Relaxed crystal structures

Fe3GaAs (P-6m2), relaxed in r2SCAN:
{"group": "P-6m2", "cell": {"a": 4.057, "c": 4.902}, "sites": [["Fe", "2g", 0, 0, 0.2511], ["As", "1c", "1/3", "2/3", 0], ["Ga", "1f", "2/3", "1/3", 0.5], ["Fe", "1d", "1/3", "2/3", 0.5]]}

Fe3GaAs (P-6m2), relaxed in PBE:
{"group": "P-6m2", "cell": {"a": 4.049, "c": 4.864}, "sites": [["Fe", "2g", 0, 0, 0.25], ["As", "1c", "1/3", "2/3", 0], ["Ga", "1f", "2/3", "1/3", 0.5], ["Fe", "1d", "1/3", "2/3", 0.5]]}

VFe3 (Fm-3m), relaxed in r2SCAN:
{"group": "Fm-3m", "cell": {"a": 5.783}, "sites": [["V", "4a", 0, 0, 0], ["Fe", "4b", 0.5, 0.5, 0.5], ["Fe", "8c", 0.25, 0.25, 0.25]]}

VFe5Si2 (P4/mmm), relaxed in r2SCAN:
{"group": "P4/mmm", "cell": {"a": 4, "c": 5.545}, "sites": [["V", "1a", 0, 0, 0], ["Fe", "1d", 0.5, 0.5, 0.5], ["Si", "1c", 0.5, 0.5, 0], ["Si", "1b", 0, 0, 0.5], ["Fe", "4i", 0, 0.5, 0.2494]]}

Fe8As (R-3), relaxed in r2SCAN:
{"group": "R-3", "cell": {"a": 7.054, "c": 7.504}, "sites": [["As", "3a", 0, 0, 0], ["Fe", "6c", 0, 0, 0.3359], ["Fe", "18f", 0.3364, -0.0009, 0.1119]]}

Fe7As (C2/m), relaxed in r2SCAN:
{"group": "C2/m", "cell": {"a": 5.019, "b": 8.145, "c": 4.788, "beta": 99.99}, "sites": [["Fe", "2a", 0, 0, 0], ["Fe", "4i", 0.2471, 0, 0.4955], ["Fe", "8j", 0.1266, 0.2474, 0.7459], ["As", "2b", 0, 0.5, 0]]}

Fe7As (C2/m), relaxed in r2SCAN:
{"group": "C2/m", "cell": {"a": 8.617, "b": 4.091, "c": 5.767, "beta": 109.03}, "sites": [["As", "2a", 0, 0, 0], ["Fe", "2c", 0, 0, 0.5], ["Fe", "4i", 0.2528, 0, 0.378], ["Fe", "4i", 0.2536, 0, 0.8736], ["Fe", "4i", 0.4999, 0, 0.7451]]}
